Relaxed surfaces of LaScO3 (Pnma)

Miller indices refer to the conventional cell with roughly a = 5.8 Å, b = 8.1 Å, c = 5.7 Å. A slab's termination, or an adsorbate's site, needn't be the most stable one. Unless it was free, the lattice is the bulk crystal's, which may come from another functional.

A (010) slab (8 La, 24 O and 8 Sc atoms), relaxed in r2SCAN+rVV10:
40
Lattice="5.6655 0 0 0 5.7742 0 0 0 31.7833" pbc="T T F"
O 4.922 5.628 7.835
La 2.853 0.247 8.059
O 1.406 1.576 9.348
O 1.806 4.596 9.429
Sc 0.016 5.695 9.692
Sc 2.776 2.898 10.004
O 4.048 1.239 10.154
O 4.413 4.151 10.402
O 0.557 0.188 11.826
La 5.555 2.622 11.819
O 2.243 3.033 11.887
La 2.903 5.563 11.856
O 4.018 1.211 13.429
O 4.509 4.065 13.464
Sc 0.017 5.772 13.84
Sc 2.838 2.897 13.909
O 1.183 1.69 14.317
O 1.685 4.599 14.283
La 2.771 0.249 15.904
O 3.387 2.71 15.906
La 0.062 3.136 15.88
O 5.111 5.597 15.877
O 1.147 1.712 17.5
O 1.65 4.577 17.466
Sc 5.66 0.01 17.874
Sc 2.815 2.885 17.943
O 3.99 1.178 18.319
O 4.48 4.098 18.355
O 0.59 0.146 19.896
La 5.596 2.676 19.927
O 2.276 3.076 19.957
La 2.943 5.509 19.965
O 4.085 1.264 21.381
O 4.45 4.126 21.629
Sc 0.057 0.011 21.779
Sc 2.817 2.808 22.091
O 1.026 1.709 22.354
O 1.427 4.463 22.435
La 5.645 3.134 23.725
O 3.576 2.741 23.948

A (010) slab (12 La, 36 O and 12 Sc atoms), relaxed in r2SCAN+rVV10 with the first 24 atoms held:
60
Lattice="5.6655 0 0 0 5.7742 0 0 0 39.855" pbc="T T F"
La 2.773 0.25 15.892
O 3.385 2.707 15.892
La 0.06 3.137 15.892
O 5.114 5.594 15.892
O 1.157 1.708 17.492
O 1.676 4.595 17.492
Sc 0 0 17.91
Sc 2.833 2.887 17.91
O 3.99 1.179 18.327
O 4.508 4.066 18.327
O 0.552 0.18 19.927
La 5.606 2.638 19.927
O 2.281 3.067 19.927
La 2.892 5.525 19.927
O 3.99 1.179 21.528
O 4.508 4.066 21.528
Sc 0 0 21.945
Sc 2.833 2.887 21.945
O 1.157 1.708 22.363
O 1.676 4.595 22.363
La 2.773 0.25 23.963
O 3.385 2.707 23.963
La 0.06 3.137 23.963
O 5.114 5.594 23.963
O 4.919 5.626 7.836
La 2.849 0.245 8.057
O 1.404 1.574 9.348
O 1.804 4.595 9.429
Sc 0.012 5.694 9.694
Sc 2.773 2.897 10.002
O 4.045 1.238 10.154
O 4.41 4.149 10.403
O 0.552 0.186 11.829
La 5.551 2.619 11.823
O 2.238 3.033 11.883
La 2.898 5.562 11.854
O 4.01 1.206 13.431
O 4.501 4.067 13.463
Sc 0.011 5.771 13.848
Sc 2.831 2.897 13.901
O 1.175 1.692 14.314
O 1.68 4.596 14.286
O 1.658 4.579 25.541
O 1.153 1.709 25.569
Sc 0.002 0.009 25.954
Sc 2.822 2.884 26.007
O 3.997 1.179 26.392
O 4.489 4.093 26.424
O 0.595 0.146 27.972
La 5.6 2.675 28.001
O 2.28 3.074 28.026
La 2.947 5.506 28.032
O 4.088 1.262 29.452
O 4.453 4.125 29.701
Sc 0.06 0.01 29.853
Sc 2.821 2.807 30.161
O 1.029 1.708 30.426
O 1.429 4.461 30.507
La 5.649 3.133 31.798
O 3.579 2.739 32.019
